Relaxed structures from a DFT study of the C11b MoSi2(110) / about 10 Å of melt-quenched TiN / C11b MoSi2(110) junction

They can include metastable forms and reference structures, such as a clean host or a free molecule. Learned potentials proposed many of the starting structures, and made any amorphous part.

One of the parted halves (25 Mo, 40 N, 50 Si and 40 Ti atoms), relaxed in r2SCAN with the first 30 atoms held:
155
Lattice="7.8366 0 0 -3.8877 11.2934 0 0 0 44" pbc="T T F"
Mo 1.962 1.129 6.5
Si 4.567 1.143 6.5
Si 7.194 1.116 6.5
Si 0.655 3.401 6.5
Si 3.282 3.375 6.5
Mo 5.887 3.388 6.5
Si -0.63 5.633 6.5
Mo 1.974 5.647 6.5
Si 4.579 5.66 6.5
Mo -1.938 7.905 6.5
Si 0.667 7.919 6.5
Si 3.294 7.892 6.5
Si -3.245 10.177 6.5
Si -0.618 10.151 6.5
Mo 1.987 10.164 6.5
Mo 0 0 8.764
Si 2.605 0.013 8.764
Si 1.32 2.245 8.764
Mo 3.924 2.259 8.764
Si 6.529 2.272 8.764
Mo 0.012 4.517 8.764
Si 2.617 4.531 8.764
Si 5.244 4.504 8.764
Si -1.295 6.789 8.764
Si 1.332 6.763 8.764
Mo 3.937 6.776 8.764
Si -2.58 9.021 8.764
Mo 0.025 9.035 8.764
Si 2.629 9.048 8.764
Si 1.344 11.28 8.764
Mo 1.961 1.129 11.031
Si 4.564 1.14 11.034
Si 7.196 1.117 11.016
Si 3.279 3.382 11.034
Mo 5.878 3.385 11.01
Si -0.623 5.636 11.043
Mo 1.983 5.648 11.014
Si 4.577 5.658 11.034
Mo -1.94 7.9 11.017
Si 0.668 7.909 11.044
Si 3.281 7.896 11.017
Si -0.616 10.146 11.024
Si -3.249 10.174 11.009
Mo 1.989 10.17 11.014
Si 0.664 3.409 11.053
Si 6.516 2.315 13.221
Mo 0.047 4.499 13.235
Si -2.59 9.02 13.223
Si 2.595 0.01 13.288
Mo 7.822 0.001 13.288
Si 1.342 2.283 13.325
Mo 3.936 2.251 13.319
Si 5.288 4.521 13.285
Si -1.269 6.744 13.335
Si 1.303 6.722 13.337
Mo 3.888 6.776 13.261
Mo 0.034 9.032 13.274
Si 2.608 9.036 13.326
Si 1.344 11.258 13.302
Si 2.609 4.519 13.359
Si 7.334 1.393 15.239
Si 4.536 5.62 15.335
Mo -2.012 7.922 15.376
Si 4.456 1.031 15.454
Mo 1.954 1.105 15.548
Mo 5.897 3.408 15.514
Si 0.636 7.767 15.49
Si -3.253 10.111 15.479
Si 3.236 7.961 15.592
Si -0.643 10.045 15.564
Mo 1.922 10.146 15.551
Si 3.333 3.298 15.653
Mo 2.081 5.626 15.691
Si 0.547 3.518 15.946
N 6.002 1.18 16.426
Si -1.482 5.783 16.752
N -2.83 11.044 17.012
N 0.146 9.896 17.202
N 2.527 5.5 17.705
Ti 3.962 6.739 17.701
Ti -0.886 8.206 17.744
Ti -0.027 1.221 17.942
Ti 4.924 2.377 17.954
Ti 4.093 9.457 17.963
Ti 2.154 3.599 18.071
Ti 2.73 0.026 18.168
Ti -0.557 4.19 18.426
N 2.701 8.119 18.631
N 4.481 0.701 18.827
Ti 1.369 9.754 18.789
Ti 1.395 6.632 18.929
N -2.61 7.974 18.942
N 1.47 1.535 19.112
N 3.274 10.917 19.06
N 6.597 2.501 19.243
N 3.732 3.365 19.28
N 0.17 8.264 19.397
N 1.015 4.372 19.623
Ti -1.924 6.224 19.691
N -1.222 10.636 19.996
Ti 5.914 0.774 20.22
Ti 3.179 1.653 20.182
Ti 5.369 3.576 20.494
Ti 3.664 7.556 20.454
Ti -3.084 11.201 20.509
Ti -1.691 8.793 20.607
Ti 0.394 2.549 20.733
Ti 2.757 4.585 20.761
N 4.559 5.462 20.804
N 1.332 10.189 20.923
N 1.938 6.557 20.952
Ti 0.095 5.345 21.226
N -0.961 7.024 21.241
Ti 0.807 8.238 21.358
N 4.264 9.349 21.382
N 4.762 1.834 21.495
N 7.336 0.813 21.787
N 2.095 1.127 21.803
Ti -0.272 10.921 21.88
N -0.941 3.791 22.05
Ti 2.739 10.162 22.284
N -0.891 9.181 22.587
Ti 6.25 2.128 22.884
Ti 3.36 2.424 22.904
N 2.847 4.412 22.913
Ti 4.903 4.96 22.902
Ti 2.417 6.422 23.001
N 4.476 6.939 23.099
N 2.066 8.478 23.113
N 0.456 5.884 23.205
Ti 0.82 3.872 23.335
Ti -1.204 7.22 23.26
Ti 0.949 0.852 23.359
Ti 4.693 8.939 23.445
N 4.198 0.293 23.639
N 4.852 3.128 24.228
N 1.949 2.363 24.427
Ti -0.524 9.829 24.452
N -2.343 10.556 24.532
N 7.058 1.059 24.642
N -1.768 5.773 24.555
N -0.075 7.975 25.013
Ti 1.952 8.413 25.017
Ti 5.219 0.777 25.121
Ti 3.037 4.212 25.088
Ti 0.358 6.055 25.094
N 2.346 6.303 25.097
Ti 4.308 6.65 25.234
N 3.936 8.553 25.42
Ti 3.689 10.515 25.424
Ti 5.844 4.199 25.513
Ti 0.471 2.341 25.59
N 1.615 10.275 25.618
N 0.115 4.145 25.694
N 4.309 4.855 26.354

One of the parted halves (25 Mo, 40 N, 50 Si and 40 Ti atoms, net moment 1.7 μB), relaxed in r2SCAN with the first 30 atoms held:
155
Lattice="7.8366 0 0 -3.8877 11.2934 0 0 0 44" pbc="T T F"
Mo 1.962 1.129 6.5
Si 4.567 1.143 6.5
Si 7.194 1.116 6.5
Si 0.655 3.401 6.5
Si 3.282 3.375 6.5
Mo 5.887 3.388 6.5
Si -0.63 5.633 6.5
Mo 1.974 5.647 6.5
Si 4.579 5.66 6.5
Mo -1.938 7.905 6.5
Si 0.667 7.919 6.5
Si 3.294 7.892 6.5
Si -3.245 10.177 6.5
Si -0.618 10.151 6.5
Mo 1.987 10.164 6.5
Mo 0 0 8.764
Si 2.605 0.013 8.764
Si 1.32 2.245 8.764
Mo 3.924 2.259 8.764
Si 6.529 2.272 8.764
Mo 0.012 4.517 8.764
Si 2.617 4.531 8.764
Si 5.244 4.504 8.764
Si -1.295 6.789 8.764
Si 1.332 6.763 8.764
Mo 3.937 6.776 8.764
Si -2.58 9.021 8.764
Mo 0.025 9.035 8.764
Si 2.629 9.048 8.764
Si 1.344 11.28 8.764
Mo 1.962 1.129 11.031
Si 4.564 1.14 11.034
Si 7.196 1.117 11.016
Si 3.279 3.382 11.034
Mo 5.878 3.385 11.01
Si -0.623 5.636 11.043
Mo 1.983 5.648 11.014
Si 4.577 5.658 11.034
Mo -1.939 7.9 11.017
Si 0.668 7.909 11.044
Si 3.281 7.896 11.017
Si -0.616 10.146 11.023
Si -3.249 10.174 11.009
Mo 1.989 10.17 11.014
Si 0.664 3.409 11.053
Si 6.517 2.315 13.221
Mo 0.047 4.499 13.235
Si -2.589 9.02 13.223
Si 2.595 0.01 13.287
Mo 7.823 0.001 13.288
Si 1.342 2.284 13.325
Mo 3.936 2.251 13.319
Si 5.288 4.521 13.285
Si -1.269 6.744 13.335
Si 1.303 6.721 13.338
Mo 3.888 6.776 13.261
Mo 0.035 9.032 13.274
Si 2.609 9.036 13.326
Si 1.344 11.258 13.302
Si 2.609 4.519 13.36
Si 7.336 1.394 15.238
Si 4.537 5.62 15.335
Mo -2.012 7.922 15.377
Si 4.457 1.031 15.454
Mo 1.955 1.105 15.547
Mo 5.897 3.409 15.514
Si 0.638 7.768 15.489
Si -3.252 10.112 15.478
Si 3.238 7.962 15.593
Si -0.642 10.045 15.564
Mo 1.923 10.146 15.551
Si 3.333 3.297 15.653
Mo 2.082 5.626 15.693
Si 0.548 3.519 15.948
N 6.004 1.181 16.425
Si -1.478 5.783 16.748
N -2.827 11.046 17.011
N 0.15 9.893 17.201
N 2.53 5.5 17.708
Ti 3.966 6.737 17.702
Ti -0.882 8.204 17.744
Ti -0.024 1.221 17.94
Ti 4.925 2.376 17.952
Ti 4.1 9.457 17.964
Ti 2.156 3.598 18.072
Ti 2.732 0.021 18.169
Ti -0.555 4.192 18.425
N 2.706 8.118 18.632
N 4.485 0.7 18.824
Ti 1.373 9.754 18.788
Ti 1.399 6.635 18.931
N -2.606 7.971 18.945
N 1.472 1.536 19.11
N 3.278 10.916 19.058
N 6.599 2.501 19.241
N 3.734 3.365 19.28
N 0.174 8.266 19.399
N 1.017 4.372 19.625
Ti -1.918 6.226 19.695
N -1.21 10.645 20.002
Ti 5.918 0.774 20.216
Ti 3.18 1.649 20.18
Ti 5.369 3.576 20.493
Ti 3.67 7.557 20.458
Ti -3.079 11.203 20.507
Ti -1.682 8.8 20.605
Ti 0.396 2.547 20.735
Ti 2.759 4.586 20.762
N 4.562 5.462 20.804
N 1.339 10.189 20.921
N 1.942 6.559 20.953
Ti 0.096 5.343 21.225
N -0.959 7.026 21.244
Ti 0.81 8.238 21.362
N 4.275 9.351 21.384
N 4.761 1.834 21.492
N 7.338 0.812 21.783
N 2.097 1.122 21.806
Ti -0.258 10.929 21.885
N -0.939 3.789 22.05
Ti 2.749 10.157 22.276
N -0.875 9.182 22.586
Ti 6.244 2.118 22.877
Ti 3.352 2.427 22.899
N 2.843 4.415 22.912
Ti 4.905 4.957 22.905
Ti 2.423 6.426 23.002
N 4.483 6.942 23.102
N 2.075 8.487 23.12
N 0.46 5.89 23.205
Ti 0.82 3.876 23.336
Ti -1.201 7.218 23.263
Ti 0.946 0.847 23.362
Ti 4.713 8.951 23.454
N 4.227 0.3 23.642
N 4.848 3.142 24.21
N 1.934 2.359 24.422
Ti -0.504 9.835 24.448
N -2.312 10.554 24.537
N 7.073 1.069 24.626
N -1.764 5.768 24.556
N -0.064 7.979 25.016
Ti 1.965 8.416 25.025
Ti 5.249 0.787 25.14
Ti 3.025 4.215 25.089
Ti 0.36 6.053 25.093
N 2.349 6.308 25.1
Ti 4.318 6.648 25.23
N 3.952 8.555 25.415
Ti 3.715 10.523 25.442
Ti 5.84 4.176 25.512
Ti 0.473 2.319 25.625
N 1.644 10.279 25.631
N 0.134 4.138 25.661
N 4.307 4.846 26.347

One of the parted halves (25 Mo and 50 Si atoms), relaxed in r2SCAN with the first 30 atoms held:
75
Lattice="7.8366 0 0 -3.8877 11.2934 0 0 0 44" pbc="T T F"
Si 1.871 0.572 34.56
Mo 4.476 0.585 34.56
Si 7.08 0.598 34.56
Mo 0.563 2.844 34.56
Si 5.795 2.83 34.56
Si 3.168 2.857 34.56
Si -0.744 5.116 34.56
Si 1.883 5.089 34.56
Mo 4.488 5.102 34.56
Si -2.029 7.348 34.56
Mo 0.576 7.361 34.56
Si 3.18 7.374 34.56
Si -0.732 9.633 34.56
Si 1.895 9.606 34.56
Mo 4.5 9.62 34.56
Si 1.206 1.728 36.824
Si 3.833 1.701 36.824
Mo 6.438 1.714 36.824
Si -0.079 3.96 36.824
Mo 2.526 3.973 36.824
Si 5.13 3.986 36.824
Mo -1.387 6.232 36.824
Si 1.218 6.245 36.824
Si 3.845 6.218 36.824
Si -2.694 8.504 36.824
Si -0.067 8.477 36.824
Mo 2.538 8.49 36.824
Mo -1.374 10.749 36.824
Si 3.858 10.736 36.824
Si 1.23 10.762 36.824
Si 1.197 1.743 27.778
Si 3.845 1.682 27.778
Si -0.067 3.941 27.778
Si 5.121 4.003 27.777
Si 3.857 6.199 27.777
Si 1.21 6.262 27.776
Si -2.702 8.521 27.777
Si -0.055 8.458 27.778
Si 3.869 10.717 27.778
Si 1.222 10.779 27.778
Mo 6.439 1.713 27.869
Mo 2.527 3.971 27.869
Mo -1.385 6.23 27.869
Mo 2.54 8.489 27.869
Mo -1.372 10.748 27.869
Si 1.874 0.567 30.014
Si 7.08 0.6 30.014
Si 5.799 2.826 30.014
Si 3.168 2.858 30.014
Si -0.744 5.117 30.014
Si 1.886 5.085 30.014
Si -2.026 7.343 30.014
Si 3.18 7.376 30.014
Si -0.732 9.635 30.015
Si 1.899 9.602 30.014
Mo 4.477 0.583 30.061
Mo 0.565 2.842 30.061
Mo 4.489 5.101 30.061
Mo 0.577 7.36 30.061
Mo 4.502 9.618 30.061
Si 1.21 1.721 32.294
Si 3.831 1.706 32.294
Mo 6.438 1.714 32.309
Si -0.081 3.964 32.294
Mo 2.526 3.972 32.309
Si 5.134 3.98 32.294
Mo -1.386 6.231 32.309
Si 1.222 6.239 32.294
Si 3.843 6.223 32.294
Si -2.69 8.497 32.294
Si -0.069 8.482 32.294
Mo 2.539 8.49 32.309
Mo -1.374 10.748 32.309
Si 3.856 10.74 32.294
Si 1.234 10.756 32.294

One of the parted halves (25 Mo, 40 N, 50 Si and 40 Ti atoms), relaxed in r2SCAN with the first 30 atoms held:
155
Lattice="7.8366 0 0 -3.8877 11.2934 0 0 0 44" pbc="T T F"
Mo 1.962 1.129 6.5
Si 4.567 1.143 6.5
Si 7.194 1.116 6.5
Si 0.655 3.401 6.5
Si 3.282 3.375 6.5
Mo 5.887 3.388 6.5
Si -0.63 5.633 6.5
Mo 1.974 5.647 6.5
Si 4.579 5.66 6.5
Mo -1.938 7.905 6.5
Si 0.667 7.919 6.5
Si 3.294 7.892 6.5
Si -3.245 10.177 6.5
Si -0.618 10.151 6.5
Mo 1.987 10.164 6.5
Mo 0 0 8.764
Si 2.605 0.013 8.764
Si 1.32 2.245 8.764
Mo 3.924 2.259 8.764
Si 6.529 2.272 8.764
Mo 0.012 4.517 8.764
Si 2.617 4.531 8.764
Si 5.244 4.504 8.764
Si -1.295 6.789 8.764
Si 1.332 6.763 8.764
Mo 3.937 6.776 8.764
Si -2.58 9.021 8.764
Mo 0.025 9.035 8.764
Si 2.629 9.048 8.764
Si 1.344 11.28 8.764
Mo 1.961 1.129 11.02
Si 4.567 1.134 11.029
Si 7.196 1.109 11.033
Si 0.66 3.398 11.027
Si 3.277 3.379 11.012
Mo 5.889 3.384 11.008
Si -0.625 5.642 11.027
Mo 1.978 5.651 11.018
Si 4.58 5.671 11.015
Mo -1.929 7.915 11.027
Si 0.672 7.92 11.036
Si 3.293 7.908 11.024
Si -3.247 10.175 11.047
Si -0.618 10.15 11.028
Mo 1.98 10.16 11.032
Si 5.253 4.503 13.199
Si 2.593 0.037 13.278
Si 1.306 2.245 13.321
Mo 3.926 2.265 13.26
Si 6.537 2.262 13.276
Mo 0.007 4.516 13.271
Si 2.618 4.516 13.296
Si 1.348 6.747 13.3
Si -1.277 6.787 13.317
Mo 3.951 6.805 13.261
Si -2.587 9.034 13.332
Mo 0.042 9.04 13.323
Si 1.358 11.277 13.313
Mo 3.939 11.279 13.294
Si 2.644 9.058 13.38
Si 4.525 5.542 15.29
Mo 1.908 1.116 15.497
Si 4.513 1.158 15.47
Mo 5.888 3.373 15.47
Mo 2.039 5.618 15.457
Si 0.837 7.874 15.467
Si -0.704 10.198 15.465
Si 7.128 1.21 15.555
Si 3.34 3.32 15.643
Si 0.694 3.383 15.577
Si -0.652 5.532 15.572
Mo -1.932 7.885 15.563
Si 3.33 7.82 15.68
Si -3.261 10.196 15.65
Mo 1.996 10.215 15.716
N 0.094 10.192 17.034
N 6.52 2.105 17.165
Ti 5.104 6.106 17.602
Ti 0.092 6.783 17.648
N -1.679 7.833 17.667
Ti 2.023 3.367 17.843
Ti 0.013 0.639 17.931
Ti -1.658 9.78 17.852
N 2.535 10.598 17.932
Ti 4.669 2.523 17.959
Ti -0.614 3.799 18.041
N 0.982 5.006 18.313
N 1.699 7.754 18.253
Ti 3.288 8.896 18.504
N 3.698 4.306 18.555
Ti 0.783 10.637 18.707
Ti 2.604 5.996 18.8
N 0.838 2.269 19.045
N -1.395 5.587 19.03
N 3.824 1.086 19.069
N -2.883 10.686 19.21
N 4.261 7.033 19.32
N 5.891 2.954 19.578
N -0.432 9.277 19.576
Ti -1.702 7.558 19.74
Ti 4.984 4.674 19.974
Ti 1.101 8.032 20.116
Ti 2.041 1.05 20.161
Ti 0.243 5.435 20.189
N 2.686 9.077 20.507
Ti -0.274 2.755 20.632
N 2.042 6.204 20.667
Ti 4.922 1.587 20.79
Ti 4.285 10.095 20.983
Ti 3.57 7.3 21.23
N -0.315 7.132 21.362
Ti -0.811 9.554 21.487
N 3.341 2.363 21.564
N -2.568 8.444 21.605
N 0.811 11.073 21.558
N 0.519 4.227 21.74
N 4.906 5.344 21.89
N -2.045 11.218 21.867
N 6.259 2.305 22.223
Ti 1.154 6.133 22.6
Ti 0.066 1.001 22.667
Ti -1.791 6.749 22.669
Ti 1.966 3.167 22.781
Ti 1.643 9.793 22.844
Ti 3.433 0.597 22.887
Ti 4.562 3.579 22.859
N 2.364 7.694 23.05
N 3.549 10.411 23.132
Ti -0.717 3.729 23.299
N -0.484 9.547 23.421
Ti -2.518 9.424 23.529
N 2.484 4.929 23.891
N -0.395 5.763 23.904
N 0.511 2.373 24.038
N 3.383 2.272 24.158
N 1.305 11.11 24.377
N 5.208 7.532 24.498
Ti 3.158 7.136 24.715
N 5.581 3.67 24.895
Ti 1.868 1.456 25.195
Ti 5.106 1.538 25.164
Ti -1.887 5.6 25.158
Ti -0.39 10.277 25.223
Ti 3.25 10.745 25.199
Ti 3.354 3.897 25.312
Ti 0.999 5.199 25.296
N -2.419 10.671 25.373
Ti -0.331 2.894 25.878
N 6.78 1.152 26.136
N 1.598 3.418 26.146
N 1.786 6.684 26.115
Ti -2.525 8.846 26.069
N 3.179 8.971 26.087
N -0.495 8.848 26.505
Ti 1.403 8.355 26.671

One of the parted halves (25 Mo, 40 N, 50 Si and 40 Ti atoms, net moment 0.1 μB), relaxed in r2SCAN with the first 30 atoms held:
155
Lattice="7.8366 0 0 -3.8877 11.2934 0 0 0 44" pbc="T T F"
Mo 1.962 1.129 6.5
Si 4.567 1.143 6.5
Si 7.194 1.116 6.5
Si 0.655 3.401 6.5
Si 3.282 3.375 6.5
Mo 5.887 3.388 6.5
Si -0.63 5.633 6.5
Mo 1.974 5.647 6.5
Si 4.579 5.66 6.5
Mo -1.938 7.905 6.5
Si 0.667 7.919 6.5
Si 3.294 7.892 6.5
Si -3.245 10.177 6.5
Si -0.618 10.151 6.5
Mo 1.987 10.164 6.5
Mo 0 0 8.764
Si 2.605 0.013 8.764
Si 1.32 2.245 8.764
Mo 3.924 2.259 8.764
Si 6.529 2.272 8.764
Mo 0.012 4.517 8.764
Si 2.617 4.531 8.764
Si 5.244 4.504 8.764
Si -1.295 6.789 8.764
Si 1.332 6.763 8.764
Mo 3.937 6.776 8.764
Si -2.58 9.021 8.764
Mo 0.025 9.035 8.764
Si 2.629 9.048 8.764
Si 1.344 11.28 8.764
Mo 1.96 1.128 11.02
Si 4.566 1.133 11.029
Si 7.195 1.108 11.033
Si 0.659 3.397 11.027
Si 3.275 3.378 11.012
Mo 5.888 3.383 11.008
Si -0.627 5.641 11.027
Mo 1.977 5.65 11.018
Si 4.579 5.67 11.015
Mo -1.93 7.914 11.027
Si 0.671 7.919 11.036
Si 3.291 7.907 11.024
Si -0.619 10.15 11.028
Si -3.248 10.174 11.047
Mo 1.979 10.159 11.032
Si 5.251 4.501 13.199
Si 2.59 0.035 13.278
Si 1.304 2.243 13.322
Mo 3.923 2.263 13.26
Si 6.534 2.261 13.276
Mo 0.005 4.514 13.271
Si 2.616 4.514 13.296
Si 1.346 6.746 13.3
Si -1.279 6.785 13.317
Mo 3.949 6.803 13.26
Si -2.59 9.032 13.331
Mo 0.04 9.038 13.323
Si 1.355 11.276 13.312
Mo 3.937 11.277 13.293
Si 2.641 9.056 13.379
Si 4.522 5.54 15.29
Mo 1.904 1.113 15.498
Si 4.51 1.156 15.47
Mo 5.885 3.37 15.471
Mo 2.037 5.615 15.456
Si 0.836 7.871 15.469
Si -0.71 10.195 15.463
Si 7.124 1.208 15.556
Si 3.337 3.317 15.645
Si 0.691 3.381 15.577
Si -0.654 5.529 15.571
Mo -1.936 7.881 15.562
Si -3.265 10.193 15.649
Si 3.327 7.817 15.678
Mo 1.993 10.212 15.714
N 0.089 10.192 17.031
N 6.516 2.103 17.166
Ti 5.098 6.103 17.603
Ti 0.088 6.779 17.647
N -1.684 7.828 17.666
Ti 2.02 3.365 17.843
Ti 0.011 0.638 17.931
Ti -1.662 9.775 17.853
N 2.533 10.596 17.929
Ti 4.665 2.518 17.963
Ti -0.618 3.796 18.043
N 0.978 5.003 18.315
N 1.695 7.75 18.251
Ti 3.284 8.893 18.5
N 3.695 4.302 18.561
Ti 0.781 10.633 18.702
Ti 2.6 5.991 18.802
N 0.835 2.266 19.045
N -1.399 5.582 19.03
N 3.824 1.082 19.074
N -2.885 10.685 19.21
N 4.257 7.029 19.322
N 5.888 2.949 19.581
N -0.434 9.275 19.574
Ti -1.707 7.555 19.738
Ti 4.985 4.667 19.978
Ti 1.097 8.03 20.113
Ti 2.038 1.05 20.161
Ti 0.239 5.432 20.189
N 2.681 9.076 20.505
Ti -0.276 2.753 20.635
N 2.038 6.204 20.669
Ti 4.92 1.581 20.797
Ti 4.278 10.096 20.981
Ti 3.564 7.308 21.224
N -0.318 7.132 21.361
Ti -0.819 9.551 21.483
N 3.337 2.359 21.57
N -2.574 8.442 21.598
N 0.807 11.07 21.572
N 0.516 4.225 21.739
N 4.928 5.326 21.903
N -2.049 11.211 21.87
N 6.258 2.302 22.225
Ti 1.154 6.129 22.6
Ti 0.06 1 22.666
Ti -1.78 6.747 22.667
Ti 1.962 3.164 22.785
Ti 1.633 9.787 22.849
Ti 3.42 0.593 22.891
Ti 4.56 3.564 22.866
N 2.348 7.702 23.052
N 3.541 10.411 23.127
Ti -0.721 3.732 23.302
N -0.488 9.522 23.419
Ti -2.525 9.422 23.522
N 2.482 4.923 23.887
N -0.396 5.769 23.906
N 0.507 2.372 24.034
N 3.377 2.262 24.17
N 1.301 11.08 24.412
N 5.197 7.526 24.499
Ti 3.145 7.157 24.718
N 5.577 3.662 24.887
Ti 1.847 1.447 25.186
Ti 5.117 1.54 25.165
Ti -1.905 5.613 25.163
Ti -0.394 10.245 25.213
Ti 3.257 10.735 25.193
Ti 3.345 3.89 25.319
Ti 1.004 5.205 25.293
N -2.425 10.664 25.363
Ti -0.333 2.895 25.879
N 6.794 1.152 26.128
N 1.593 3.414 26.145
N 1.81 6.666 26.119
Ti -2.532 8.843 26.073
N 3.183 8.974 26.073
N -0.534 8.848 26.509
Ti 1.39 8.345 26.703

One of the parted halves (25 Mo and 50 Si atoms), relaxed in r2SCAN with the first 30 atoms held:
75
Lattice="7.8366 0 0 -3.8877 11.2934 0 0 0 44" pbc="T T F"
Mo 1.172 1.765 34.747
Si 3.776 1.778 34.747
Si 6.404 1.752 34.747
Si -0.136 4.037 34.747
Si 2.492 4.01 34.747
Mo 5.096 4.024 34.747
Si -1.421 6.269 34.747
Mo 1.184 6.283 34.747
Si 3.788 6.296 34.747
Mo -2.728 8.541 34.747
Si 2.504 8.528 34.747
Si -0.124 8.555 34.747
Si -1.408 10.787 34.747
Mo 1.196 10.8 34.747
Si 3.801 10.813 34.747
Si 1.814 0.649 37.011
Si 4.442 0.622 37.011
Mo 7.046 0.636 37.011
Si 0.529 2.881 37.011
Mo 3.134 2.894 37.011
Si 5.738 2.908 37.011
Si 4.454 5.14 37.011
Mo -0.778 5.153 37.011
Si 1.826 5.167 37.011
Si -2.086 7.425 37.011
Si 0.542 7.399 37.011
Mo 3.146 7.412 37.011
Mo -0.766 9.671 37.011
Si 1.839 9.684 37.011
Si 4.466 9.657 37.011
Si 4.453 0.603 27.964
Si 1.805 0.666 27.964
Si 0.541 2.861 27.964
Si 5.729 2.924 27.964
Si 4.465 5.121 27.964
Si 1.817 5.183 27.965
Si -2.095 7.441 27.965
Si 0.553 7.379 27.964
Si 4.477 9.638 27.965
Si 1.829 9.7 27.964
Mo 7.047 0.634 28.056
Mo 3.135 2.893 28.056
Mo -0.777 5.152 28.056
Mo 3.147 7.41 28.056
Mo -0.765 9.669 28.056
Si 6.406 1.748 30.201
Mo 1.172 1.764 30.248
Si 3.776 1.78 30.201
Si -0.137 4.039 30.201
Si 2.494 4.006 30.201
Mo 5.097 4.023 30.248
Si -1.418 6.265 30.201
Mo 1.185 6.281 30.248
Si 3.788 6.298 30.201
Mo -2.727 8.54 30.248
Si 2.506 8.524 30.201
Si -0.124 8.556 30.201
Si -1.406 10.782 30.201
Mo 1.197 10.799 30.248
Si 3.8 10.815 30.201
Si 1.818 0.643 32.481
Si 4.439 0.627 32.481
Mo 7.047 0.635 32.496
Si 0.526 2.886 32.481
Mo 3.134 2.894 32.496
Si 5.742 2.902 32.481
Si 4.451 5.145 32.481
Mo -0.778 5.153 32.496
Si 1.83 5.16 32.481
Si -2.082 7.419 32.481
Si 0.539 7.403 32.481
Mo 3.147 7.411 32.496
Mo -0.766 9.67 32.496
Si 1.842 9.678 32.481
Si 4.463 9.662 32.481
